Relaxed structures: R3m Sb2TeSe2(0001) on R-3c Al2O3(0001)

4 cells of Sb2TeSe2(0001) on 3 of Al2O3(0001), with [11-20] along [10-10]; the film is strained by +0.0% and +0.0% in the plane and +0.2% along its normal. The learned potential PET-MAD placed the film on the substrate, for up to three pairs of terminations. DFT then relaxed up to 6 Å on each side of the interface, with the rest of the substrate held and the rest of the film rigid, and the same atoms of each slab alone.

The interface (48 Al, 72 O, 24 Sb, 24 Se and 12 Te atoms), relaxed in r2SCAN+rVV10:
180
Lattice="0 8.2256 0 -7.1236 -4.1128 0 0 0 60.48" pbc="T T F"
Al -2.374 -1.37 7.615
Al -4.748 2.742 7.615
Al 0.001 2.742 7.615
O -6.32 -2.845 7.807
O -4.053 -1.332 7.807
O -6.249 0.062 7.807
O -1.5 0.062 7.807
O -3.945 1.268 7.807
O -6.427 2.781 7.807
O -1.678 2.781 7.807
O -3.874 4.175 7.807
O -1.571 5.381 7.807
Al -2.374 1.37 8.69
Al -4.749 5.483 8.69
Al 0 5.483 8.69
Al -4.749 0 8.953
Al 0 0 8.953
Al -2.374 4.112 8.953
O -5.489 -1.463 9.953
O -3.112 0.089 9.954
O -5.646 1.371 9.955
O -0.896 1.371 9.955
O -3.115 2.649 9.953
O -5.486 4.202 9.954
O -0.737 4.202 9.954
O -3.271 5.484 9.955
O -0.74 6.762 9.953
Al -4.749 2.741 10.829
Al 0 2.741 10.829
Al -2.374 6.854 10.829
Al -4.749 -2.742 11.285
Al -2.375 1.371 11.285
Al 0 5.484 11.285
O -6.396 -2.631 12.131
O -3.829 -1.371 12.131
O -6.396 -0.111 12.131
O -1.647 -0.111 12.131
O -4.022 1.482 12.131
O -6.203 2.742 12.131
O -1.454 2.742 12.131
O -4.022 4.001 12.131
O -1.647 5.595 12.131
Al -4.749 0 12.969
Al 0 0 12.969
Al -2.374 4.113 12.969
Al -2.374 -1.371 13.452
Al -4.749 2.742 13.452
Al 0 2.742 13.452
O -5.476 -1.259 14.29
O -3.295 0 14.29
O -5.476 1.26 14.29
O -0.727 1.259 14.29
O -3.102 2.853 14.29
O -5.669 4.113 14.29
O -0.92 4.113 14.29
O -3.102 5.372 14.29
O -0.727 6.966 14.29
Al -4.749 -2.742 15.128
Al -2.374 1.371 15.128
Al 0 5.484 15.128
Al -4.749 0 15.61
Al 0 0 15.61
Al -2.374 4.113 15.61
O -6.203 -2.742 16.449
O -4.022 -1.482 16.449
O -6.396 0.111 16.449
O -1.647 0.111 16.449
O -3.829 1.371 16.449
O -6.396 2.63 16.449
O -1.647 2.631 16.449
O -4.022 4.224 16.449
O -1.454 5.484 16.449
Al -2.374 -1.371 17.287
Al -4.749 2.742 17.287
Al 0 2.742 17.287
Al -4.749 -2.742 17.769
Al -2.374 1.371 17.769
Al 0 5.484 17.769
O -5.669 -1.371 18.607
O -3.102 -0.111 18.607
O -5.476 1.482 18.607
O -0.727 1.482 18.607
O -3.295 2.742 18.607
O -5.476 4.001 18.607
O -0.727 4.001 18.607
O -3.102 5.595 18.607
O -0.92 6.855 18.607
Al -4.747 -0.002 19.449
Al 0 0 19.447
Al -2.377 4.115 19.449
Al -4.75 2.738 19.917
Al -0.003 2.744 19.908
Al -2.372 6.854 19.92
O -6.388 -2.83 20.775
O -4.016 -1.272 20.772
O -6.229 0 20.792
O -1.477 0.006 20.786
O -4.003 1.273 20.788
O -6.396 2.829 20.773
O -1.635 2.829 20.798
O -3.844 4.112 20.769
O -1.627 5.384 20.778
Al -2.378 1.365 21.794
Al -4.743 5.483 21.756
Al -0.001 5.489 21.785
Al -4.737 0.004 22.046
Al -0.004 -0.003 22.035
Al -2.381 4.111 22.042
O -5.438 -1.415 22.911
O -5.616 1.307 22.945
O -0.867 1.308 22.944
O -3.085 2.705 22.947
O -5.551 4.22 22.892
O -0.816 4.221 22.949
O -3.254 5.423 22.908
O -0.696 6.821 22.937
O -3.171 0.084 22.956
Al -7.117 -1.363 23.103
Al -4.763 2.752 23.216
Al -2.369 6.835 23.238
Te -5.745 -0.55 26.006
Te -2.169 1.497 26.016
Te -5.707 3.507 26.001
Te -2.146 5.634 25.987
Sb -4.522 -2.597 27.68
Sb -1.042 -0.566 27.791
Sb -4.513 1.549 27.821
Sb -0.918 3.483 27.845
Se -6.919 -2.57 29.606
Se -3.311 -0.582 29.607
Se -3.362 3.539 29.637
Se -6.908 1.5 29.657
Sb -5.716 -0.548 31.456
Sb -2.154 1.508 31.456
Sb -5.716 3.564 31.456
Sb -2.154 5.621 31.456
Se -4.53 -2.607 32.965
Se -0.968 -0.55 32.965
Se -4.53 1.506 32.965
Se -0.968 3.562 32.965
Te -6.897 -2.6 35.968
Te -3.335 -0.544 35.968
Te -6.897 1.513 35.968
Te -3.335 3.569 35.968
Sb -5.71 -0.546 37.738
Sb -2.148 1.511 37.738
Sb -5.71 3.567 37.738
Sb -2.148 5.624 37.738
Se -4.525 -2.604 39.59
Se -0.963 -0.548 39.59
Se -4.525 1.509 39.59
Se -0.963 3.565 39.59
Sb -6.903 -2.605 41.4
Sb -3.341 -0.548 41.4
Sb -6.903 1.508 41.4
Sb -3.341 3.564 41.4
Se -5.717 -0.55 42.909
Se -2.155 1.506 42.909
Se -5.717 3.562 42.909
Se -2.155 5.619 42.909
Te -4.522 -2.6 45.912
Te -0.96 -0.544 45.912
Te -4.522 1.513 45.912
Te -0.96 3.569 45.912
Sb -6.897 -2.602 47.682
Sb -3.336 -0.546 47.682
Sb -6.897 1.511 47.682
Sb -3.336 3.567 47.682
Se -5.707 -0.545 49.531
Se -2.146 1.511 49.531
Se -5.707 3.567 49.531
Se -2.146 5.624 49.531
Sb -4.527 -2.606 51.361
Sb -0.965 -0.549 51.361
Sb -4.527 1.507 51.361
Sb -0.965 3.563 51.361
Se -6.899 -2.607 52.857
Se -3.337 -0.551 52.857
Se -6.899 1.506 52.857
Se -3.337 3.562 52.857

The strained slab of R3m Sb2TeSe2(0001) alone (24 Sb, 24 Se and 12 Te atoms), relaxed in r2SCAN+rVV10:
60
Lattice="0 8.2256 0 -7.1236 -4.1128 0 0 0 40.32" pbc="T T F"
Te -5.74 -0.579 6.737
Te -2.178 1.478 6.737
Te -5.74 3.534 6.735
Te -2.178 5.59 6.735
Sb -4.544 -2.623 8.506
Sb -0.982 -0.566 8.507
Sb -4.545 1.493 8.508
Sb -0.984 3.549 8.508
Se -6.924 -2.629 10.341
Se -3.362 -0.573 10.341
Se -6.924 1.484 10.342
Se -3.362 3.54 10.342
Sb -5.734 -0.565 12.174
Sb -2.172 1.491 12.174
Sb -5.734 3.548 12.174
Sb -2.172 5.604 12.174
Se -4.547 -2.623 13.683
Se -0.986 -0.567 13.683
Se -4.547 1.489 13.683
Se -0.986 3.546 13.683
Te -6.914 -2.617 16.686
Te -3.353 -0.56 16.686
Te -6.914 1.496 16.686
Te -3.353 3.552 16.686
Sb -5.728 -0.562 18.456
Sb -2.166 1.494 18.456
Sb -5.728 3.55 18.456
Sb -2.166 5.607 18.456
Se -4.543 -2.621 20.307
Se -0.981 -0.565 20.307
Se -4.543 1.492 20.307
Se -0.981 3.548 20.307
Sb -6.921 -2.621 22.118
Sb -3.359 -0.565 22.118
Sb -6.921 1.491 22.118
Sb -3.359 3.548 22.118
Se -5.735 -0.567 23.627
Se -2.173 1.489 23.627
Se -5.735 3.546 23.627
Se -2.173 5.602 23.627
Te -4.54 -2.617 26.63
Te -0.978 -0.56 26.63
Te -4.54 1.496 26.63
Te -0.978 3.552 26.63
Sb -6.915 -2.619 28.4
Sb -3.353 -0.562 28.4
Sb -6.915 1.494 28.4
Sb -3.353 3.55 28.4
Se -5.725 -0.562 30.248
Se -2.163 1.494 30.248
Se -5.725 3.55 30.248
Se -2.163 5.607 30.248
Sb -4.545 -2.623 32.079
Sb -0.983 -0.566 32.079
Sb -4.545 1.49 32.079
Sb -0.983 3.546 32.079
Se -6.917 -2.624 33.575
Se -3.355 -0.567 33.575
Se -6.917 1.489 33.575
Se -3.355 3.545 33.575
